Relaxed structures from a DFT study of interstitial Mg at the Lomer edge dislocation in Si (Fd-3m)

They can include metastable forms and reference structures, such as a clean host or a free molecule. Learned potentials proposed many of the starting structures, and made any amorphous part.

The defect in the dipole's cell (MgSi560, charge +2), relaxed in r2SCAN:
561
Lattice="19.118 -19.3038 -1.9265 19.1181 19.3038 1.9234 0 0 15.3992" pbc="T T T"
Si 19.206 -17.248 0.001
Si 21.222 -15.865 -0.002
Si 17.406 -15.829 0.001
Si 15.892 -11.678 -0.001
Si 19.628 -11.738 -0.001
Si 23.467 -11.735 -0.002
Si 12.125 -11.552 0
Si 25.448 -10.373 -0.003
Si 10.193 -10.288 -0.001
Si 14.05 -10.29 -0.001
Si 17.783 -10.318 -0.002
Si 21.551 -10.346 -0.002
Si 8.274 -6.471 0
Si 12.113 -6.471 -0.001
Si 15.822 -6.311 -0.001
Si 19.522 -6.198 -0.002
Si 23.381 -6.178 -0.003
Si 27.331 -6.056 -0.003
Si 31.293 -6.056 -0.003
Si 10.193 -5.237 -0.001
Si 6.491 -5.022 -0.001
Si 13.896 -5.022 -0.001
Si 17.573 -4.816 -0.002
Si 21.385 -4.809 -0.002
Si 25.274 -4.756 -0.003
Si 33.35 -4.756 -0.002
Si 29.312 -4.619 -0.003
Si 9.003 -1.245 -0.001
Si 11.384 -1.245 -0.001
Mg 29.311 -1.206 -0.003
Si 5.415 -0.766 0
Si 14.971 -0.766 -0.002
Si 1.55 -0.711 0
Si 18.837 -0.712 -0.002
Si 22.694 -0.676 -0.002
Si 35.93 -0.675 -0.003
Si 26.579 -0.514 -0.003
Si 32.045 -0.514 -0.003
Si 18.858 -18.591 1.925
Si 17.584 -14.479 1.928
Si 21.397 -14.495 1.924
Si 19.536 -13.103 1.924
Si 23.398 -13.136 1.923
Si 15.828 -12.99 1.923
Si 10.194 -9.009 1.925
Si 14.048 -9.008 1.924
Si 17.779 -8.984 1.924
Si 21.546 -8.958 1.923
Si 25.442 -8.94 1.923
Si 29.312 -8.935 1.923
Si 8.262 -7.745 1.924
Si 12.125 -7.745 1.924
Si 15.892 -7.622 1.924
Si 19.624 -7.563 1.923
Si 23.465 -7.574 1.925
Si 27.374 -7.495 1.926
Si 10.193 -3.992 1.924
Si 6.585 -3.723 1.924
Si 13.802 -3.723 1.924
Si 17.381 -3.462 1.923
Si 21.2 -3.442 1.923
Si 25.126 -3.361 1.916
Si 33.498 -3.361 1.917
Si 29.313 -3.166 1.944
Si 8.505 -2.477 1.924
Si 11.882 -2.477 1.924
Si 4.989 -2.098 1.925
Si 15.397 -2.097 1.923
Si 19.188 -2.052 1.924
Si 23.035 -2.018 1.927
Si 35.588 -2.018 1.926
Si 26.996 -1.886 1.934
Si 31.628 -1.886 1.934
Si 7.94 1.894 1.924
Si 12.446 1.894 1.924
Si 3.942 2.021 1.925
Si 16.446 2.021 1.924
Si 20.3 2.056 1.926
Si 24.088 2.117 1.942
Si 34.537 2.118 1.94
Si 10.193 3.109 1.924
Si 6.046 3.342 1.924
Si 14.34 3.342 1.924
Si 18.284 3.439 1.924
Si 22.1 3.474 1.926
Si 25.693 3.731 1.922
Si 32.93 3.73 1.922
Si 29.313 4.004 1.922
Si 8.256 7.479 1.924
Si 12.131 7.479 1.924
Si 16.038 7.568 1.924
Si 19.878 7.565 1.924
Si 23.613 7.626 1.923
Si 27.38 7.752 1.924
Si 10.193 8.92 1.924
Si 14.057 8.93 1.924
Si 17.954 8.956 1.924
Si 21.722 8.986 1.923
Si 25.455 9.013 1.923
Si 23.684 12.993 1.923
Si 16.126 13.125 1.924
Si 19.983 13.106 1.924
Si 18.12 14.494 1.924
Si 21.932 14.487 1.923
Si 27.623 2.492 1.96
Si 31.002 2.491 1.961
Si 19.204 -17.248 3.85
Si 21.22 -15.866 3.848
Si 17.398 -15.839 3.849
Si 15.892 -11.679 3.849
Si 19.628 -11.738 3.849
Si 23.467 -11.735 3.848
Si 12.125 -11.553 3.85
Si 25.448 -10.373 3.849
Si 10.193 -10.289 3.849
Si 14.049 -10.292 3.849
Si 17.782 -10.319 3.848
Si 21.551 -10.346 3.849
Si 8.273 -6.471 3.849
Si 12.113 -6.471 3.849
Si 15.822 -6.31 3.849
Si 19.523 -6.197 3.848
Si 23.388 -6.17 3.847
Si 27.336 -6.043 3.847
Si 31.287 -6.043 3.847
Si 10.193 -5.237 3.849
Si 6.491 -5.022 3.849
Si 13.896 -5.022 3.849
Si 17.573 -4.816 3.848
Si 21.387 -4.808 3.85
Si 9.003 -1.245 3.849
Si 11.384 -1.245 3.849
Si 5.414 -0.766 3.85
Si 14.972 -0.765 3.849
Si 18.84 -0.711 3.849
Si 7.547 0.545 3.849
Si 12.839 0.545 3.849
Si 3.608 0.668 3.85
Si 16.778 0.669 3.849
Si 20.647 0.713 3.85
Si 10.193 4.569 3.849
Si 6.17 4.739 3.849
Si 14.217 4.739 3.849
Si 18.108 4.809 3.849
Si 8.232 6.033 3.849
Si 12.154 6.032 3.849
Si 16.107 6.167 3.849
Si 19.97 6.2 3.85
Si 23.677 6.313 3.847
Si 27.39 6.477 3.848
Si 31.234 6.477 3.847
Si 17.96 10.345 3.85
Si 21.726 10.32 3.848
Si 25.457 10.295 3.848
Si 14.063 10.363 3.85
Si 19.881 11.741 3.849
Si 23.614 11.682 3.848
Si 22.123 15.841 3.849
Si 18.305 15.862 3.849
Si 20.316 17.252 3.849
Si 25.28 -4.741 3.853
Si 33.344 -4.742 3.853
Si 29.312 -4.597 3.898
Si 1.547 -0.711 3.851
Si 22.708 -0.668 3.853
Si 35.915 -0.668 3.852
Si 26.65 -0.533 3.865
Si 31.975 -0.534 3.865
Si 24.51 0.77 3.854
Si 34.114 0.771 3.853
Si 28.122 1.24 3.865
Si 30.502 1.239 3.866
Si 21.922 4.824 3.853
Si 25.607 5.028 3.851
Si 33.016 5.028 3.851
Si 29.312 5.245 3.853
Si 16.041 11.729 3.851
Si 12.132 11.808 3.852
Si 18.856 -18.593 5.773
Si 17.582 -14.482 5.773
Si 21.397 -14.496 5.773
Si 19.535 -13.105 5.773
Si 23.398 -13.136 5.773
Si 15.829 -12.991 5.773
Si 10.194 -9.009 5.774
Si 14.048 -9.008 5.773
Si 17.779 -8.984 5.773
Si 21.548 -8.955 5.772
Si 25.445 -8.936 5.772
Si 29.312 -8.93 5.772
Si 8.262 -7.745 5.774
Si 12.125 -7.745 5.774
Si 15.892 -7.622 5.773
Si 19.624 -7.563 5.773
Si 23.467 -7.57 5.773
Si 27.375 -7.488 5.776
Si 10.193 -3.992 5.774
Si 6.584 -3.722 5.774
Si 13.803 -3.722 5.774
Si 17.383 -3.46 5.773
Si 21.206 -3.438 5.773
Si 25.152 -3.342 5.775
Si 33.473 -3.343 5.776
Si 29.312 -3.095 5.787
Si 8.505 -2.477 5.774
Si 11.882 -2.478 5.774
Si 4.989 -2.098 5.775
Si 15.398 -2.097 5.773
Si 19.191 -2.053 5.774
Si 23.046 -2.022 5.775
Si 35.577 -2.022 5.775
Si 27.048 -1.899 5.779
Si 31.577 -1.899 5.779
Si 7.94 1.894 5.774
Si 12.446 1.894 5.774
Si 3.941 2.021 5.775
Si 16.446 2.021 5.774
Si 20.301 2.056 5.774
Si 24.096 2.105 5.778
Si 34.529 2.106 5.776
Si 27.619 2.485 5.782
Si 31.005 2.484 5.782
Si 10.193 3.109 5.774
Si 6.046 3.342 5.774
Si 14.34 3.342 5.774
Si 18.285 3.438 5.774
Si 22.108 3.464 5.774
Si 25.695 3.724 5.774
Si 32.929 3.724 5.773
Si 29.312 3.994 5.773
Si 8.256 7.48 5.774
Si 12.131 7.48 5.774
Si 16.038 7.568 5.774
Si 19.878 7.565 5.775
Si 23.613 7.625 5.773
Si 27.381 7.75 5.774
Si 10.193 8.921 5.776
Si 14.057 8.93 5.775
Si 17.954 8.956 5.775
Si 21.723 8.985 5.773
Si 25.456 9.012 5.773
Si 23.683 12.993 5.773
Si 16.119 13.133 5.774
Si 19.981 13.107 5.774
Si 18.118 14.496 5.776
Si 21.931 14.487 5.774
Si 19.204 -17.248 7.696
Si 21.22 -15.866 7.697
Si 17.398 -15.839 7.696
Si 15.892 -11.679 7.698
Si 19.629 -11.737 7.696
Si 23.468 -11.733 7.697
Si 12.125 -11.553 7.697
Si 25.449 -10.371 7.697
Si 10.194 -10.289 7.698
Si 14.05 -10.291 7.698
Si 17.783 -10.319 7.698
Si 21.552 -10.344 7.697
Si 8.273 -6.471 7.699
Si 12.113 -6.471 7.698
Si 15.823 -6.31 7.698
Si 19.524 -6.196 7.697
Si 23.39 -6.168 7.697
Si 27.345 -6.035 7.697
Si 31.279 -6.035 7.697
Si 10.193 -5.237 7.699
Si 6.491 -5.022 7.699
Si 13.896 -5.022 7.698
Si 17.574 -4.816 7.698
Si 21.389 -4.809 7.697
Si 25.282 -4.744 7.697
Si 33.342 -4.745 7.697
Si 29.312 -4.579 7.697
Si 9.003 -1.245 7.698
Si 11.384 -1.245 7.699
Si 5.414 -0.766 7.699
Si 14.972 -0.765 7.698
Si 1.546 -0.71 7.699
Si 18.841 -0.71 7.698
Si 22.712 -0.666 7.698
Si 35.912 -0.666 7.697
Si 26.655 -0.538 7.697
Si 31.97 -0.538 7.697
Si 7.547 0.544 7.699
Si 12.839 0.545 7.699
Si 3.608 0.668 7.699
Si 16.779 0.668 7.698
Si 20.649 0.711 7.698
Si 24.519 0.766 7.698
Si 34.106 0.767 7.696
Si 28.121 1.241 7.697
Si 30.502 1.241 7.697
Si 10.193 4.57 7.699
Si 6.17 4.74 7.699
Si 14.217 4.739 7.699
Si 18.109 4.808 7.698
Si 21.924 4.821 7.698
Si 25.605 5.028 7.697
Si 33.018 5.028 7.697
Si 29.312 5.242 7.697
Si 8.232 6.033 7.699
Si 12.154 6.033 7.699
Si 16.107 6.167 7.699
Si 19.971 6.198 7.699
Si 23.677 6.313 7.698
Si 27.39 6.474 7.697
Si 31.234 6.474 7.697
Si 17.958 10.347 7.698
Si 21.726 10.32 7.698
Si 25.457 10.295 7.698
Si 14.06 10.368 7.698
Si 16.039 11.733 7.7
Si 19.88 11.741 7.699
Si 23.614 11.682 7.698
Si 12.131 11.815 7.703
Si 22.122 15.843 7.698
Si 18.299 15.866 7.7
Si 20.313 17.25 7.699
Si 18.858 -18.591 9.621
Si 17.584 -14.479 9.618
Si 21.397 -14.495 9.621
Si 19.536 -13.103 9.621
Si 23.398 -13.136 9.621
Si 15.828 -12.99 9.623
Si 10.194 -9.009 9.623
Si 14.048 -9.008 9.623
Si 17.78 -8.984 9.623
Si 21.548 -8.955 9.622
Si 25.445 -8.936 9.622
Si 29.312 -8.93 9.622
Si 8.262 -7.745 9.624
Si 12.125 -7.745 9.623
Si 15.892 -7.622 9.623
Si 19.624 -7.562 9.622
Si 23.467 -7.57 9.621
Si 27.375 -7.488 9.617
Si 10.193 -3.992 9.623
Si 6.584 -3.722 9.624
Si 13.803 -3.722 9.623
Si 17.383 -3.46 9.622
Si 21.207 -3.438 9.621
Si 25.152 -3.342 9.618
Si 33.473 -3.343 9.619
Si 29.312 -3.095 9.607
Si 8.505 -2.477 9.623
Si 11.882 -2.478 9.624
Si 4.989 -2.098 9.624
Si 15.398 -2.097 9.623
Si 19.191 -2.053 9.622
Si 23.046 -2.022 9.619
Si 35.577 -2.022 9.619
Si 27.047 -1.899 9.615
Si 31.577 -1.899 9.615
Si 7.94 1.894 9.623
Si 12.446 1.894 9.623
Si 3.941 2.021 9.624
Si 16.446 2.021 9.623
Si 20.301 2.056 9.621
Si 24.096 2.105 9.618
Si 34.529 2.105 9.616
Si 27.619 2.485 9.612
Si 31.005 2.484 9.613
Si 10.193 3.109 9.623
Si 6.046 3.342 9.623
Si 14.34 3.341 9.623
Si 18.285 3.438 9.623
Si 22.108 3.464 9.622
Si 25.695 3.724 9.621
Si 32.929 3.724 9.62
Si 29.312 3.993 9.621
Si 8.257 7.481 9.624
Si 12.131 7.481 9.623
Si 16.037 7.57 9.623
Si 19.877 7.566 9.622
Si 23.613 7.625 9.622
Si 27.38 7.75 9.621
Si 10.194 8.923 9.623
Si 14.055 8.933 9.624
Si 17.953 8.958 9.623
Si 21.723 8.985 9.623
Si 25.456 9.012 9.622
Si 23.683 12.994 9.622
Si 16.116 13.135 9.624
Si 19.98 13.107 9.623
Si 18.116 14.495 9.623
Si 21.93 14.487 9.623
Si 19.206 -17.248 11.545
Si 21.222 -15.864 11.546
Si 17.406 -15.829 11.544
Si 15.892 -11.678 11.547
Si 19.628 -11.738 11.546
Si 23.467 -11.735 11.546
Si 12.125 -11.552 11.547
Si 25.448 -10.373 11.545
Si 10.194 -10.288 11.548
Si 14.05 -10.29 11.548
Si 17.783 -10.318 11.548
Si 21.551 -10.346 11.546
Si 8.273 -6.471 11.548
Si 12.113 -6.471 11.548
Si 15.822 -6.31 11.548
Si 19.524 -6.196 11.547
Si 23.387 -6.17 11.547
Si 27.336 -6.043 11.547
Si 31.288 -6.043 11.547
Si 10.193 -5.237 11.548
Si 6.491 -5.022 11.548
Si 13.896 -5.022 11.548
Si 17.574 -4.816 11.547
Si 21.387 -4.808 11.545
Si 25.28 -4.741 11.541
Si 33.344 -4.742 11.541
Si 29.312 -4.597 11.496
Si 9.003 -1.245 11.548
Si 11.384 -1.245 11.548
Si 5.414 -0.766 11.549
Si 14.972 -0.766 11.547
Si 1.547 -0.711 11.548
Si 18.84 -0.711 11.547
Si 22.708 -0.669 11.542
Si 35.915 -0.668 11.541
Si 26.65 -0.533 11.529
Si 31.975 -0.534 11.529
Si 7.547 0.545 11.548
Si 12.839 0.545 11.548
Si 3.608 0.668 11.549
Si 16.778 0.669 11.547
Si 20.647 0.713 11.546
Si 24.51 0.77 11.541
Si 34.114 0.771 11.54
Si 28.122 1.239 11.528
Si 30.502 1.239 11.529
Si 10.193 4.57 11.548
Si 6.17 4.74 11.548
Si 14.217 4.739 11.548
Si 18.108 4.809 11.547
Si 21.922 4.824 11.543
Si 25.607 5.028 11.543
Si 33.016 5.028 11.543
Si 29.312 5.245 11.541
Si 8.232 6.033 11.548
Si 12.154 6.033 11.548
Si 16.106 6.167 11.548
Si 19.969 6.2 11.546
Si 23.677 6.313 11.548
Si 27.39 6.477 11.547
Si 31.234 6.477 11.546
Si 17.958 10.347 11.549
Si 21.725 10.32 11.547
Si 25.457 10.295 11.547
Si 14.061 10.367 11.549
Si 16.039 11.732 11.548
Si 19.88 11.741 11.548
Si 23.613 11.682 11.547
Si 12.131 11.816 11.544
Si 22.122 15.843 11.548
Si 18.299 15.866 11.547
Si 20.313 17.25 11.547
Si 29.312 -3.166 13.45
Si 27.623 2.492 13.433
Si 31.002 2.491 13.434
Si 18.866 -18.587 13.473
Si 17.583 -14.479 13.472
Si 21.396 -14.496 13.472
Si 19.536 -13.103 13.472
Si 23.397 -13.136 13.471
Si 15.829 -12.989 13.473
Si 10.194 -9.009 13.473
Si 14.048 -9.007 13.473
Si 17.78 -8.984 13.473
Si 21.546 -8.958 13.471
Si 25.442 -8.94 13.471
Si 29.312 -8.935 13.471
Si 8.262 -7.745 13.474
Si 12.125 -7.745 13.473
Si 15.892 -7.621 13.473
Si 19.624 -7.563 13.472
Si 23.465 -7.574 13.469
Si 27.374 -7.495 13.468
Si 10.193 -3.992 13.473
Si 6.585 -3.723 13.473
Si 13.802 -3.723 13.473
Si 17.381 -3.462 13.472
Si 21.201 -3.442 13.471
Si 25.126 -3.361 13.477
Si 33.499 -3.361 13.478
Si 8.505 -2.477 13.473
Si 11.882 -2.477 13.473
Si 4.989 -2.098 13.474
Si 15.397 -2.097 13.472
Si 19.188 -2.052 13.472
Si 23.035 -2.018 13.468
Si 35.588 -2.018 13.468
Si 26.996 -1.886 13.46
Si 31.628 -1.886 13.46
Si 7.94 1.894 13.473
Si 12.446 1.894 13.473
Si 3.942 2.021 13.473
Si 16.446 2.021 13.472
Si 20.3 2.056 13.47
Si 24.087 2.117 13.454
Si 34.537 2.118 13.452
Si 10.193 3.109 13.473
Si 6.046 3.342 13.473
Si 14.34 3.342 13.473
Si 18.283 3.439 13.472
Si 22.1 3.474 13.47
Si 25.693 3.73 13.473
Si 32.93 3.73 13.472
Si 29.313 4.004 13.472
Si 8.256 7.48 13.473
Si 12.131 7.479 13.473
Si 16.038 7.568 13.473
Si 19.878 7.565 13.472
Si 23.613 7.626 13.472
Si 27.38 7.752 13.471
Si 10.194 8.921 13.471
Si 14.057 8.93 13.472
Si 17.954 8.956 13.472
Si 21.722 8.986 13.472
Si 25.455 9.013 13.472
Si 23.683 12.993 13.472
Si 16.119 13.133 13.474
Si 19.981 13.107 13.473
Si 18.118 14.496 13.471
Si 21.931 14.487 13.472
Si 7.547 0.545 15.398
Si 12.838 0.545 15.398
Si 3.61 0.669 15.399
Si 16.776 0.669 15.398
Si 20.639 0.717 15.397
Si 24.453 0.811 15.397
Si 34.171 0.811 15.396
Si 28.081 1.303 15.396
Si 30.543 1.303 15.397
Si 10.193 4.569 15.398
Si 6.17 4.739 15.398
Si 14.217 4.739 15.398
Si 18.109 4.808 15.398
Si 21.923 4.824 15.398
Si 25.608 5.031 15.397
Si 33.016 5.031 15.396
Si 29.312 5.248 15.397
Si 8.232 6.032 15.398
Si 12.154 6.032 15.398
Si 16.107 6.167 15.398
Si 19.97 6.2 15.398
Si 23.677 6.315 15.397
Si 27.39 6.479 15.397
Si 31.234 6.48 15.396
Si 17.96 10.344 15.398
Si 21.726 10.32 15.397
Si 25.457 10.296 15.397
Si 14.063 10.363 15.397
Si 16.041 11.729 15.396
Si 19.881 11.741 15.397
Si 23.613 11.682 15.397
Si 12.132 11.808 15.395
Si 22.123 15.841 15.397
Si 18.305 15.862 15.397
Si 20.316 17.252 15.397
